Relaxed structures from a DFT study of Si on Cu's site at the 1/2⟨110⟩ edge dislocation in Cu (Fm-3m)

They can include metastable forms and reference structures, such as a clean host or a free molecule. Learned potentials proposed many of the starting structures, and made any amorphous part.

The defect in the dipole's cell (Cu743Si), relaxed in PBEsol with the first 500 atoms held:
744
Lattice="39.2928 0 0 0.0652 24.6673 2.1821 0 0 8.7284" pbc="T T T"
Cu 5.089 1.185 0.643
Cu 7.713 1.241 0.63
Cu 12.999 1.242 0.629
Cu 15.63 1.194 0.639
Cu 10.354 1.254 0.627
Cu 18.799 7.198 0.646
Cu 26.096 0.787 0.714
Cu 28.706 0.751 0.716
Cu 31.32 0.75 0.717
Cu 33.928 0.782 0.716
Cu 23.487 0.863 0.704
Cu 36.534 0.855 0.705
Cu 20.872 0.974 0.684
Cu 39.145 0.963 0.687
Cu 2.47 1.083 0.664
Cu 18.251 1.096 0.66
Cu 4.413 7.314 0.707
Cu 16.393 7.328 0.745
Cu 6.801 7.376 0.841
Cu 14.007 7.36 0.882
Cu 9.194 7.347 0.952
Cu 11.606 7.337 0.968
Cu 11.69 3.262 1.247
Cu 1.09 3.043 1.344
Cu 19.637 3.057 1.338
Cu 3.714 3.163 1.313
Cu 6.355 3.248 1.277
Cu 14.358 3.248 1.267
Cu 17.007 3.177 1.303
Cu 9.016 3.266 1.251
Cu 35.009 8.998 1.342
Cu 27.433 2.8 1.384
Cu 30.016 2.782 1.385
Cu 32.599 2.797 1.386
Cu 35.184 2.846 1.381
Cu 22.25 2.94 1.364
Cu 24.846 2.852 1.379
Cu 37.776 2.931 1.367
Cu 37.483 9.075 1.36
Cu 0.648 9.191 1.385
Cu 3.089 9.328 1.43
Cu 37.361 15.303 1.44
Cu 5.526 9.432 1.498
Cu 15.269 9.433 1.52
Cu 0.508 15.44 1.487
Cu 2.964 15.559 1.514
Cu 5.437 15.64 1.531
Cu 7.921 15.679 1.546
Cu 12.893 15.679 1.548
Cu 10.399 9.442 1.607
Cu 12.832 9.444 1.587
Cu 7.966 9.455 1.571
Cu 10.407 15.689 1.554
Cu 10.356 5.27 1.825
Cu 13.034 5.269 1.841
Cu 4.961 5.233 1.935
Cu 15.742 5.24 1.909
Cu 7.671 5.276 1.856
Cu 21.044 5.02 2.031
Cu 38.989 5.01 2.039
Cu 2.3 5.124 2.001
Cu 18.425 5.138 1.986
Cu 28.745 4.833 2.072
Cu 31.298 4.831 2.073
Cu 23.625 4.925 2.056
Cu 26.189 4.862 2.068
Cu 33.853 4.858 2.071
Cu 36.414 4.918 2.061
Cu 36.209 11.102 2.103
Cu 38.665 11.208 2.132
Cu 1.818 11.341 2.164
Cu 4.266 11.46 2.203
Cu 6.72 11.522 2.248
Cu 36.041 17.319 2.158
Cu 38.456 17.451 2.243
Cu 32.718 23.4 2.246
Cu 35.344 23.451 2.234
Cu 37.963 23.549 2.213
Cu 1.288 23.669 2.191
Cu 19.561 23.681 2.189
Cu 3.9 23.779 2.171
Cu 16.947 23.789 2.17
Cu 6.506 23.856 2.16
Cu 9.114 23.892 2.158
Cu 11.727 23.894 2.159
Cu 14.338 23.862 2.16
Cu 9.175 11.532 2.286
Cu 11.625 11.528 2.291
Cu 14.078 11.518 2.26
Cu 1.626 17.575 2.27
Cu 4.123 17.67 2.273
Cu 6.636 17.729 2.274
Cu 14.188 17.732 2.275
Cu 9.154 17.755 2.276
Cu 11.671 17.755 2.277
Cu 3.779 1.138 2.835
Cu 6.399 1.22 2.817
Cu 14.316 1.224 2.814
Cu 16.941 1.15 2.831
Cu 9.031 1.251 2.81
Cu 11.678 1.251 2.809
Cu 32.547 6.896 2.782
Cu 35.064 6.934 2.784
Cu 37.572 7.008 2.784
Cu 0.765 7.115 2.794
Cu 3.209 7.248 2.841
Cu 30.013 0.746 2.898
Cu 24.791 0.82 2.893
Cu 27.4 0.765 2.898
Cu 32.625 0.761 2.899
Cu 35.231 0.814 2.894
Cu 22.18 0.915 2.877
Cu 37.838 0.906 2.879
Cu 1.16 1.023 2.858
Cu 19.562 1.036 2.854
Cu 17.591 7.269 2.869
Cu 37.408 13.226 2.871
Cu 0.561 13.357 2.907
Cu 3.01 13.484 2.937
Cu 5.608 7.36 2.953
Cu 15.2 7.36 2.996
Cu 5.47 13.57 2.965
Cu 7.936 13.607 2.993
Cu 10.403 13.612 3.007
Cu 12.869 13.604 2.997
Cu 0.148 19.567 3.039
Cu 2.738 19.674 3.008
Cu 5.306 19.753 2.991
Cu 7.864 19.8 2.985
Cu 10.417 19.815 2.985
Cu 12.971 19.803 2.987
Cu 15.529 19.76 2.993
Cu 12.81 7.347 3.118
Cu 7.995 7.365 3.088
Cu 36.807 19.45 3.092
Cu 10.399 7.336 3.155
Cu 7.683 3.263 3.444
Cu 10.353 3.264 3.428
Cu 13.026 3.259 3.437
Cu 20.946 2.996 3.534
Cu 39.077 2.984 3.539
Cu 2.4 3.104 3.512
Cu 18.324 3.12 3.504
Cu 5.032 3.214 3.477
Cu 15.685 3.222 3.467
Cu 33.767 8.975 3.517
Cu 36.248 9.031 3.533
Cu 26.14 2.821 3.565
Cu 28.725 2.787 3.567
Cu 31.308 2.786 3.568
Cu 33.891 2.817 3.567
Cu 23.549 2.892 3.555
Cu 36.479 2.884 3.558
Cu 38.715 9.129 3.553
Cu 1.87 9.259 3.587
Cu 4.307 9.389 3.643
Cu 36.143 15.245 3.589
Cu 38.58 15.371 3.648
Cu 14.05 9.445 3.74
Cu 16.489 9.4 3.664
Cu 6.747 9.452 3.719
Cu 1.733 15.503 3.684
Cu 4.199 15.605 3.705
Cu 6.678 15.664 3.721
Cu 9.164 15.687 3.733
Cu 11.65 15.686 3.735
Cu 14.135 15.665 3.723
Cu 38.032 21.527 3.731
Cu 1.356 21.648 3.703
Cu 3.956 21.751 3.683
Cu 6.545 21.821 3.673
Cu 14.296 21.827 3.674
Cu 16.885 21.76 3.683
Cu 9.128 21.856 3.671
Cu 11.711 21.858 3.672
Cu 9.183 9.448 3.778
Cu 11.615 9.441 3.786
Cu 35.399 21.422 3.766
Cu 9.018 5.274 4.016
Cu 11.693 5.269 4.009
Cu 17.093 5.196 4.133
Cu 6.315 5.265 4.074
Cu 14.385 5.262 4.051
Cu 24.909 4.889 4.246
Cu 35.132 4.884 4.25
Cu 22.338 4.968 4.228
Cu 37.699 4.961 4.234
Cu 0.993 5.065 4.204
Cu 19.741 5.077 4.194
Cu 3.622 5.183 4.154
Cu 27.468 4.844 4.253
Cu 30.021 4.828 4.255
Cu 32.575 4.841 4.255
Cu 34.978 11.068 4.271
Cu 37.438 11.149 4.3
Cu 0.595 11.273 4.329
Cu 5.203 23.822 4.347
Cu 15.642 23.831 4.346
Cu 7.809 23.879 4.34
Cu 10.42 23.897 4.341
Cu 13.033 23.882 4.341
Cu 3.041 11.406 4.365
Cu 5.492 11.499 4.407
Cu 15.305 11.501 4.418
Cu 37.243 17.382 4.391
Cu 0.389 17.517 4.444
Cu 31.399 23.391 4.43
Cu 34.033 23.419 4.424
Cu 36.653 23.495 4.406
Cu 39.272 23.609 4.384
Cu 2.595 23.727 4.363
Cu 18.253 23.739 4.361
Cu 7.948 11.531 4.452
Cu 10.4 11.53 4.475
Cu 12.851 11.526 4.461
Cu 2.872 17.626 4.455
Cu 5.379 17.704 4.455
Cu 7.895 17.745 4.457
Cu 12.93 17.747 4.459
Cu 10.413 17.758 4.459
Cu 20.872 0.974 5.048
Cu 2.47 1.083 5.029
Cu 18.251 1.096 5.024
Cu 5.089 1.185 5.007
Cu 7.713 1.241 4.994
Cu 12.999 1.242 4.993
Cu 15.63 1.194 5.003
Cu 10.354 1.254 4.991
Cu 31.288 6.888 4.963
Cu 33.806 6.911 4.966
Cu 36.32 6.966 4.966
Cu 38.819 7.058 4.969
Cu 1.993 7.179 4.992
Cu 18.799 7.198 5.011
Cu 36.183 13.174 5.033
Cu 26.096 0.787 5.079
Cu 28.706 0.751 5.08
Cu 31.32 0.75 5.081
Cu 33.928 0.782 5.08
Cu 23.487 0.863 5.068
Cu 36.534 0.855 5.07
Cu 39.145 0.963 5.051
Cu 4.413 7.314 5.071
Cu 16.393 7.328 5.109
Cu 38.631 13.289 5.072
Cu 1.784 13.423 5.105
Cu 4.239 13.533 5.133
Cu 6.801 7.376 5.206
Cu 14.007 7.36 5.246
Cu 6.703 13.594 5.162
Cu 9.17 13.612 5.185
Cu 11.636 13.61 5.187
Cu 14.101 13.593 5.167
Cu 38.132 19.508 5.243
Cu 1.447 19.623 5.204
Cu 4.023 19.717 5.18
Cu 6.586 19.781 5.169
Cu 9.141 19.811 5.166
Cu 11.694 19.812 5.167
Cu 14.249 19.785 5.171
Cu 9.194 7.347 5.316
Cu 11.606 7.337 5.332
Cu 35.464 19.403 5.313
Cu 6.355 3.248 5.641
Cu 14.358 3.248 5.632
Cu 9.016 3.266 5.615
Cu 11.69 3.262 5.612
Cu 27.433 2.8 5.749
Cu 35.184 2.846 5.746
Cu 22.25 2.94 5.728
Cu 24.846 2.852 5.743
Cu 37.776 2.931 5.731
Cu 1.09 3.043 5.708
Cu 19.637 3.057 5.702
Cu 3.714 3.163 5.677
Cu 17.007 3.177 5.668
Cu 35.009 8.998 5.707
Cu 37.483 9.075 5.724
Cu 30.016 2.782 5.75
Cu 32.599 2.797 5.75
Cu 0.648 9.191 5.75
Cu 3.089 9.328 5.794
Cu 37.361 15.303 5.804
Cu 5.526 9.432 5.862
Cu 15.269 9.433 5.884
Cu 7.966 9.455 5.936
Cu 0.508 15.44 5.851
Cu 2.964 15.559 5.878
Cu 5.437 15.64 5.896
Cu 7.921 15.679 5.91
Cu 10.407 15.689 5.918
Cu 12.893 15.679 5.912
Cu 36.717 21.469 5.93
Cu 39.343 21.589 5.898
Cu 2.658 21.703 5.874
Cu 5.251 21.791 5.859
Cu 7.837 21.843 5.854
Cu 13.003 21.847 5.855
Cu 15.589 21.798 5.86
Cu 10.42 21.861 5.854
Cu 10.399 9.442 5.971
Cu 12.832 9.444 5.951
Cu 34.075 21.391 5.966
Cu 7.671 5.276 6.22
Cu 10.356 5.27 6.189
Cu 13.034 5.268 6.205
Cu 18.425 5.138 6.35
Cu 4.961 5.233 6.299
Cu 15.742 5.24 6.273
Cu 28.745 4.833 6.436
Cu 31.298 4.831 6.437
Cu 23.625 4.925 6.421
Cu 26.189 4.862 6.432
Cu 33.853 4.858 6.435
Cu 36.414 4.918 6.425
Cu 21.044 5.02 6.395
Cu 38.989 5.01 6.403
Cu 2.3 5.124 6.365
Cu 36.209 11.102 6.468
Cu 38.665 11.208 6.496
Cu 1.818 11.341 6.528
Cu 36.041 17.319 6.522
Cu 3.9 23.779 6.536
Cu 16.947 23.789 6.534
Cu 6.506 23.856 6.524
Cu 9.114 23.892 6.523
Cu 11.727 23.894 6.523
Cu 14.338 23.862 6.525
Cu 4.266 11.46 6.567
Cu 6.72 11.522 6.612
Cu 9.175 11.532 6.65
Cu 14.078 11.518 6.624
Cu 38.456 17.451 6.607
Cu 1.626 17.575 6.634
Cu 4.123 17.67 6.637
Cu 6.636 17.729 6.638
Cu 14.188 17.732 6.639
Cu 9.154 17.755 6.641
Cu 11.671 17.755 6.642
Cu 32.718 23.4 6.61
Cu 35.344 23.451 6.598
Cu 37.963 23.549 6.577
Cu 1.288 23.669 6.555
Cu 19.561 23.681 6.553
Cu 11.625 11.528 6.655
Cu 32.547 6.896 7.146
Cu 35.064 6.934 7.148
Cu 37.572 7.008 7.148
Cu 22.18 0.915 7.241
Cu 37.838 0.906 7.243
Cu 1.16 1.023 7.222
Cu 19.562 1.036 7.218
Cu 3.779 1.138 7.199
Cu 6.399 1.22 7.181
Cu 14.316 1.224 7.178
Cu 16.941 1.15 7.195
Cu 9.031 1.251 7.173
Cu 11.678 1.251 7.173
Cu 0.765 7.115 7.157
Cu 3.209 7.248 7.204
Cu 17.591 7.269 7.233
Cu 37.408 13.226 7.235
Cu 30.013 0.746 7.262
Cu 24.791 0.82 7.256
Cu 27.4 0.765 7.262
Cu 32.625 0.761 7.263
Cu 35.231 0.814 7.258
Cu 5.608 7.36 7.316
Cu 0.561 13.357 7.271
Cu 3.01 13.484 7.302
Cu 5.47 13.57 7.33
Cu 7.864 19.8 7.349
Cu 10.417 19.815 7.349
Cu 15.2 7.36 7.36
Cu 7.936 13.607 7.357
Cu 10.403 13.612 7.371
Cu 12.869 13.604 7.362
Cu 0.148 19.567 7.403
Cu 2.738 19.674 7.372
Cu 5.306 19.753 7.355
Cu 12.971 19.803 7.351
Cu 15.529 19.76 7.357
Cu 10.399 7.336 7.519
Cu 12.809 7.347 7.482
Cu 7.995 7.365 7.452
Cu 36.807 19.45 7.456
Cu 5.032 3.214 7.841
Cu 15.685 3.222 7.83
Cu 7.683 3.263 7.808
Cu 10.353 3.264 7.792
Cu 13.026 3.259 7.801
Cu 26.14 2.821 7.929
Cu 28.725 2.787 7.931
Cu 31.308 2.786 7.932
Cu 33.891 2.817 7.931
Cu 23.549 2.892 7.919
Cu 36.479 2.884 7.921
Cu 20.946 2.996 7.898
Cu 39.077 2.984 7.902
Cu 2.4 3.104 7.875
Cu 18.324 3.12 7.868
Cu 33.767 8.975 7.881
Cu 36.248 9.031 7.896
Cu 38.715 9.129 7.917
Cu 1.87 9.259 7.951
Cu 4.307 9.389 8.007
Cu 16.489 9.4 8.028
Cu 36.143 15.245 7.954
Cu 38.58 15.371 8.013
Cu 1.733 15.503 8.049
Cu 3.956 21.751 8.048
Cu 6.545 21.821 8.037
Cu 14.296 21.827 8.038
Cu 16.885 21.76 8.048
Cu 9.128 21.856 8.036
Cu 11.711 21.858 8.036
Cu 9.183 9.448 8.142
Cu 14.05 9.445 8.104
Cu 6.747 9.452 8.083
Cu 4.199 15.605 8.07
Cu 6.678 15.664 8.086
Cu 9.164 15.687 8.098
Cu 11.65 15.686 8.099
Cu 14.135 15.665 8.088
Cu 35.399 21.422 8.13
Cu 38.032 21.527 8.095
Cu 1.356 21.648 8.067
Cu 11.615 9.441 8.15
Cu 6.315 5.265 8.438
Cu 9.018 5.274 8.38
Cu 11.693 5.269 8.373
Cu 14.385 5.262 8.414
Cu 3.622 5.183 8.518
Cu 17.093 5.196 8.497
Cu 27.468 4.844 8.616
Cu 30.021 4.828 8.618
Cu 32.575 4.841 8.619
Cu 24.909 4.889 8.609
Cu 35.132 4.884 8.613
Cu 22.338 4.968 8.592
Cu 37.699 4.961 8.597
Cu 0.993 5.065 8.568
Cu 19.741 5.077 8.558
Cu 34.978 11.068 8.635
Cu 37.438 11.149 8.663
Cu 0.595 11.273 8.693
Cu 3.041 11.406 8.729
Cu 39.272 23.609 8.749
Cu 2.595 23.727 8.727
Cu 18.253 23.739 8.725
Cu 5.203 23.822 8.711
Cu 15.642 23.831 8.711
Cu 7.809 23.879 8.705
Cu 10.42 23.897 8.706
Cu 13.033 23.882 8.706
Cu 5.492 11.499 8.771
Cu 7.948 11.531 8.816
Cu 10.4 11.53 8.839
Cu 12.851 11.526 8.825
Cu 15.305 11.501 8.782
Cu 37.243 17.382 8.756
Cu 0.389 17.517 8.809
Cu 2.872 17.626 8.82
Cu 5.379 17.704 8.82
Cu 7.895 17.745 8.822
Cu 12.93 17.747 8.823
Cu 10.413 17.758 8.824
Cu 31.399 23.391 8.795
Cu 34.033 23.419 8.789
Cu 36.653 23.495 8.771
Cu 31.288 6.888 9.327
Cu 33.806 6.911 9.329
Cu 36.32 6.966 9.33
Cu 38.819 7.058 9.332
Cu 1.993 7.179 9.356
Cu 36.183 13.174 9.398
Cu 38.631 13.289 9.437
Cu 1.784 13.423 9.47
Cu 4.239 13.533 9.498
Cu 6.703 13.594 9.527
Cu 9.17 13.612 9.549
Cu 14.101 13.593 9.532
Cu 4.023 19.717 9.545
Cu 6.586 19.781 9.534
Cu 9.141 19.811 9.531
Cu 11.694 19.812 9.532
Cu 14.249 19.785 9.536
Cu 11.636 13.61 9.552
Cu 38.132 19.508 9.608
Cu 1.447 19.623 9.568
Cu 35.464 19.403 9.677
Cu 2.658 21.703 10.239
Cu 5.251 21.791 10.224
Cu 7.837 21.843 10.218
Cu 13.003 21.847 10.22
Cu 15.589 21.798 10.224
Cu 10.42 21.861 10.219
Cu 34.075 21.391 10.331
Cu 36.717 21.469 10.295
Cu 39.343 21.589 10.263
Cu 25.071 9.001 1.347
Cu 27.552 8.965 1.329
Cu 30.038 8.954 1.322
Cu 32.524 8.962 1.329
Cu 22.601 9.084 1.367
Cu 20.146 9.206 1.397
Cu 17.708 9.346 1.448
Si 25.183 15.219 1.363
Cu 34.922 15.206 1.37
Cu 22.756 15.307 1.433
Cu 20.309 15.449 1.482
Cu 15.376 15.644 1.532
Cu 17.85 15.568 1.511
Cu 28.845 17.306 1.914
Cu 31.258 17.299 1.92
Cu 26.445 17.281 2.003
Cu 33.654 17.268 2.023
Cu 28.812 11.031 2.053
Cu 31.277 11.031 2.053
Cu 33.744 11.046 2.075
Cu 23.883 11.111 2.107
Cu 26.345 11.052 2.076
Cu 21.427 11.216 2.137
Cu 24.057 17.318 2.14
Cu 18.982 11.357 2.171
Cu 16.533 11.469 2.212
Cu 21.648 17.458 2.237
Cu 27.432 23.406 2.247
Cu 30.076 23.39 2.249
Cu 24.803 23.458 2.236
Cu 22.182 23.558 2.214
Cu 19.192 17.586 2.268
Cu 16.699 17.677 2.274
Cu 24.998 6.938 2.785
Cu 27.512 6.898 2.782
Cu 30.029 6.886 2.78
Cu 22.496 7.016 2.788
Cu 20.02 7.13 2.805
Cu 27.61 13.106 2.79
Cu 30.051 13.115 2.763
Cu 32.502 13.112 2.784
Cu 34.956 13.139 2.828
Cu 25.142 13.151 2.825
Cu 22.677 13.223 2.88
Cu 20.241 13.37 2.907
Cu 17.792 13.494 2.938
Cu 15.334 13.573 2.97
Cu 20.693 19.577 3.045
Cu 18.099 19.685 3.011
Cu 23.342 19.453 3.102
Cu 26.042 19.385 3.184
Cu 28.736 19.376 3.231
Cu 31.41 19.37 3.227
Cu 34.109 19.375 3.173
Cu 23.834 9.039 3.538
Cu 26.31 8.981 3.519
Cu 28.794 8.957 3.506
Cu 31.281 8.956 3.506
Cu 26.395 15.203 3.496
Cu 28.836 15.203 3.457
Cu 31.268 15.198 3.459
Cu 33.703 15.189 3.514
Cu 21.371 9.14 3.562
Cu 18.926 9.277 3.602
Cu 23.96 15.251 3.583
Cu 21.524 15.379 3.644
Cu 19.078 15.514 3.68
Cu 16.614 15.612 3.704
Cu 22.11 21.533 3.733
Cu 19.488 21.659 3.704
Cu 24.747 21.429 3.771
Cu 27.402 21.386 3.802
Cu 30.075 21.381 3.812
Cu 32.746 21.379 3.799
Cu 27.643 17.296 4.13
Cu 30.055 17.31 4.086
Cu 32.46 17.282 4.143
Cu 27.578 11.037 4.247
Cu 30.044 11.031 4.232
Cu 32.511 11.035 4.245
Cu 25.113 11.077 4.274
Cu 22.654 11.155 4.307
Cu 20.205 11.288 4.335
Cu 25.251 17.302 4.264
Cu 34.847 17.278 4.275
Cu 17.758 11.419 4.372
Cu 22.857 17.385 4.38
Cu 20.423 17.527 4.44
Cu 26.116 23.425 4.425
Cu 28.752 23.395 4.43
Cu 23.492 23.503 4.407
Cu 20.872 23.619 4.383
Cu 17.948 17.637 4.454
Cu 15.444 17.709 4.456
Cu 26.254 6.915 4.965
Cu 28.77 6.889 4.963
Cu 23.744 6.973 4.968
Cu 21.253 7.068 4.975
Cu 26.371 13.129 4.983
Cu 28.826 13.116 4.953
Cu 31.275 13.112 4.951
Cu 33.728 13.119 4.987
Cu 23.913 13.182 5.032
Cu 21.464 13.299 5.075
Cu 19.019 13.436 5.104
Cu 16.564 13.54 5.136
Cu 19.391 19.636 5.208
Cu 16.812 19.727 5.182
Cu 24.684 19.417 5.33
Cu 22.008 19.516 5.251
Cu 27.394 19.376 5.399
Cu 30.072 19.375 5.416
Cu 32.754 19.367 5.39
Cu 30.051 15.203 5.633
Cu 25.071 9.004 5.71
Cu 27.552 8.964 5.694
Cu 30.037 8.954 5.687
Cu 32.525 8.962 5.693
Cu 22.599 9.082 5.732
Cu 25.179 15.216 5.727
Cu 27.616 15.2 5.654
Cu 32.484 15.19 5.664
Cu 34.923 15.206 5.735
Cu 20.146 9.206 5.761
Cu 17.708 9.345 5.812
Cu 22.743 15.309 5.802
Cu 20.302 15.449 5.846
Cu 15.375 15.644 5.896
Cu 17.847 15.568 5.876
Cu 23.425 21.479 5.935
Cu 20.797 21.598 5.899
Cu 18.184 21.714 5.875
Cu 26.073 21.399 5.971
Cu 28.738 21.385 5.992
Cu 31.412 21.379 5.991
Cu 28.847 17.308 6.275
Cu 31.259 17.299 6.285
Cu 28.812 11.034 6.418
Cu 31.278 11.03 6.418
Cu 33.745 11.046 6.439
Cu 26.347 11.051 6.44
Cu 26.446 17.28 6.369
Cu 33.654 17.268 6.386
Cu 23.881 11.107 6.472
Cu 21.427 11.219 6.502
Cu 18.981 11.356 6.535
Cu 24.058 17.325 6.506
Cu 16.532 11.468 6.577
Cu 21.648 17.457 6.597
Cu 19.192 17.585 6.633
Cu 16.699 17.678 6.637
Cu 27.432 23.405 6.611
Cu 30.076 23.391 6.613
Cu 24.804 23.457 6.6
Cu 22.182 23.559 6.578
Cu 24.998 6.94 7.149
Cu 27.512 6.899 7.146
Cu 30.029 6.886 7.145
Cu 27.599 13.118 7.146
Cu 30.052 13.113 7.127
Cu 32.501 13.112 7.148
Cu 22.495 7.016 7.153
Cu 20.02 7.13 7.169
Cu 25.143 13.133 7.179
Cu 34.956 13.139 7.193
Cu 22.688 13.234 7.235
Cu 20.24 13.367 7.271
Cu 17.793 13.494 7.302
Cu 15.333 13.572 7.334
Cu 20.695 19.577 7.409
Cu 18.099 19.685 7.375
Cu 34.109 19.375 7.537
Cu 23.339 19.461 7.467
Cu 26.045 19.382 7.552
Cu 28.741 19.381 7.593
Cu 31.41 19.37 7.591
Cu 28.834 15.203 7.819
Cu 31.267 15.196 7.824
Cu 23.834 9.039 7.904
Cu 26.31 8.982 7.884
Cu 28.794 8.959 7.871
Cu 31.281 8.956 7.87
Cu 21.371 9.142 7.927
Cu 26.4 15.199 7.871
Cu 33.703 15.189 7.879
Cu 18.926 9.277 7.966
Cu 23.964 15.251 7.956
Cu 21.523 15.378 8.007
Cu 19.077 15.513 8.045
Cu 16.613 15.612 8.069
Cu 24.748 21.429 8.136
Cu 22.109 21.536 8.098
Cu 19.488 21.659 8.068
Cu 27.403 21.386 8.166
Cu 30.076 21.383 8.177
Cu 32.746 21.379 8.163
Cu 27.649 17.308 8.486
Cu 30.054 17.308 8.45
Cu 32.46 17.282 8.508
Cu 27.577 11.043 8.61
Cu 30.044 11.032 8.596
Cu 32.511 11.035 8.609
Cu 25.113 11.077 8.641
Cu 25.251 17.285 8.618
Cu 34.847 17.277 8.639
Cu 22.655 11.163 8.67
Cu 20.204 11.287 8.699
Cu 17.758 11.419 8.737
Cu 22.85 17.4 8.737
Cu 20.871 23.619 8.747
Cu 20.424 17.525 8.804
Cu 17.948 17.636 8.818
Cu 15.445 17.709 8.82
Cu 26.116 23.426 8.789
Cu 28.752 23.395 8.795
Cu 23.493 23.503 8.771
Cu 26.255 6.914 9.329
Cu 28.77 6.89 9.326
Cu 23.744 6.972 9.332
Cu 21.253 7.069 9.339
Cu 28.824 13.116 9.313
Cu 31.274 13.112 9.316
Cu 26.369 13.131 9.351
Cu 33.728 13.119 9.351
Cu 23.918 13.19 9.4
Cu 21.465 13.298 9.435
Cu 19.019 13.436 9.469
Cu 16.564 13.54 9.5
Cu 16.812 19.727 9.546
Cu 22.008 19.52 9.618
Cu 19.393 19.634 9.572
Cu 24.687 19.41 9.692
Cu 27.393 19.375 9.763
Cu 30.073 19.374 9.781
Cu 32.755 19.367 9.753
Cu 27.604 15.2 10.021
Cu 30.044 15.203 9.997
Cu 32.481 15.189 10.028
Cu 18.185 21.714 10.239
Cu 26.073 21.402 10.335
Cu 23.428 21.477 10.299
Cu 20.796 21.599 10.265
Cu 28.737 21.382 10.356
Cu 31.413 21.378 10.355
